Relaxed structures from a DFT study of these cases:
- bulk tetragonal (P4mm) PbTiO3; stress-free
- bulk fcc Pt; stress-free
- a shorted capacitor of tetragonal (P4mm) PbTiO3 (001) between Pt(001) electrodes; 17 cation planes thick, ending in PbO, fcc Pt strained to fit the film, abrupt single-domain model

They can include metastable forms, forms that only their symmetry keeps from distorting, and reference structures, such as a clean host or a free molecule. Many lattices were held, and may come from another functional. Learned potentials proposed many of the starting structures, and made any amorphous part.

A periodic stack of film and electrode (25 O, 8 Pb, 10 Pt, 1 Sr and 8 Ti atoms), relaxed in r2SCAN+rVV10 with its third lattice vector free:
52
Lattice="3.8785 0 0 0 3.8785 0 -1.9393 1.9393 45.9258" pbc="T T T"
Pb 0 3.879 0.026
O 0 1.939 1.701
O 1.939 3.879 1.701
Ti 1.939 1.939 1.912
O 1.939 1.939 3.731
Pb 0 3.879 4.036
O 0 1.939 5.743
O 1.939 3.879 5.743
Ti 1.939 1.939 5.982
O 1.939 1.939 7.802
Pb 0 3.879 8.102
O 0 1.939 9.81
O 1.939 3.879 9.81
Ti 1.939 1.939 10.051
O 1.939 1.939 11.872
Pb 0 3.879 12.171
O 0 1.939 13.879
O 1.939 3.879 13.879
Ti 1.939 1.939 14.121
O 1.939 1.939 15.941
Pb 0 3.879 16.239
O 0 1.939 17.945
O 1.939 3.879 17.945
Ti 1.939 1.939 18.186
O 1.939 1.939 20.005
Pb 0 3.879 20.301
O 0 1.939 22.004
O 1.939 3.879 22.004
Ti 1.939 1.939 22.244
O 1.939 1.939 24.063
Pb 0 3.879 24.362
O 0 1.939 26.069
O 1.939 3.879 26.069
Ti 1.939 1.939 26.305
O 1.939 1.939 28.124
Pb 0 3.879 28.432
O 0 1.939 30.19
O 1.939 3.879 30.19
Ti 1.939 1.939 30.399
O 1.939 1.939 32.175
Sr 0 3.879 32.44
Pt 1.939 1.939 35.267
Pt 0 3.879 35.398
Pt 0 1.939 37.321
Pt 1.939 3.879 37.321
Pt 0 3.879 39.302
Pt 1.939 1.939 39.36
Pt 0 1.939 41.34
Pt 1.939 3.879 41.34
Pt 1.939 1.939 43.225
Pt 0 3.879 43.546
O 0 3.879 45.576

A periodic stack of film and electrode (25 O, 8 Pb, 10 Pt, 1 Sr and 8 Ti atoms), relaxed in r2SCAN+rVV10 with its third lattice vector free:
52
Lattice="3.8785 0 0 0 3.8785 0 -1.9393 1.9393 46.6651" pbc="T T T"
O 0 1.939 1.561
O 1.939 3.879 1.561
Ti 1.939 1.939 1.906
O 1.939 1.939 3.68
Pb 0 3.879 4.079
O 0 1.939 5.718
O 1.939 3.879 5.718
Ti 1.939 1.939 6.029
O 1.939 1.939 7.813
Pb 0 3.879 8.226
O 0 1.939 9.859
O 1.939 3.879 9.859
Ti 1.939 1.939 10.168
O 1.939 1.939 11.953
Pb 0 3.879 12.368
O 0 1.939 14.002
O 1.939 3.879 14.002
Ti 1.939 1.939 14.311
O 1.939 1.939 16.096
Pb 0 3.879 16.51
O 0 1.939 18.145
O 1.939 3.879 18.145
Ti 1.939 1.939 18.454
O 1.939 1.939 20.24
Pb 0 3.879 20.653
O 0 1.939 22.288
O 1.939 3.879 22.288
Ti 1.939 1.939 22.597
O 1.939 1.939 24.382
Pb 0 3.879 24.795
O 0 1.939 26.428
O 1.939 3.879 26.428
Ti 1.939 1.939 26.737
O 1.939 1.939 28.521
Pb 0 3.879 28.938
O 0 1.939 30.57
O 1.939 3.879 30.57
Ti 1.939 1.939 30.88
O 1.939 1.939 32.674
Pb 0 3.879 33.108
Pt 1.939 1.939 35.706
Pt 0 3.879 35.779
Pt 0 1.939 37.74
Pt 1.939 3.879 37.74
Pt 0 3.879 39.737
Pt 1.939 1.939 39.761
Pt 0 1.939 41.757
Pt 1.939 3.879 41.757
Pt 1.939 1.939 43.607
Pt 0 3.879 44.002
O 0 3.879 45.969
Sr 1.939 1.939 46.609

A periodic stack of film and electrode (25 O, 9 Pb, 10 Pt and 8 Ti atoms), relaxed in r2SCAN+rVV10 with its third lattice vector free:
52
Lattice="3.8785 0 0 0 3.8785 0 0 0 46.6951" pbc="T T T"
O 1.939 0 1.563
O 0 1.939 1.563
Ti 1.939 1.939 1.873
O 1.939 1.939 3.647
Pb 0 0 4.096
O 1.939 0 5.707
O 0 1.939 5.707
Ti 1.939 1.939 6.036
O 1.939 1.939 7.81
Pb 0 0 8.263
O 1.939 0 9.875
O 0 1.939 9.875
Ti 1.939 1.939 10.205
O 1.939 1.939 11.979
Pb 0 0 12.435
O 1.939 0 14.047
O 0 1.939 14.047
Ti 1.939 1.939 14.378
O 1.939 1.939 16.152
Pb 0 0 16.604
O 1.939 0 18.215
O 0 1.939 18.215
Ti 1.939 1.939 18.546
O 1.939 1.939 20.319
Pb 0 0 20.768
O 1.939 0 22.377
O 0 1.939 22.377
Ti 1.939 1.939 22.707
O 1.939 1.939 24.48
Pb 0 0 24.929
O 1.939 0 26.538
O 0 1.939 26.538
Ti 1.939 1.939 26.867
O 1.939 1.939 28.641
Pb 0 0 29.098
O 1.939 0 30.708
O 0 1.939 30.708
Ti 1.939 1.939 31.04
O 1.939 1.939 32.826
Pb 0 0 33.3
Pt 0 0 35.959
Pt 1.939 1.939 36.019
Pt 1.939 0 37.985
Pt 0 1.939 37.985
Pt 0 0 40.043
Pt 1.939 1.939 39.954
Pt 1.939 0 42.009
Pt 0 1.939 42.009
Pt 0 0 43.902
Pt 1.939 1.939 44.201
O 1.939 1.939 46.185
Pb 0 0 46.652
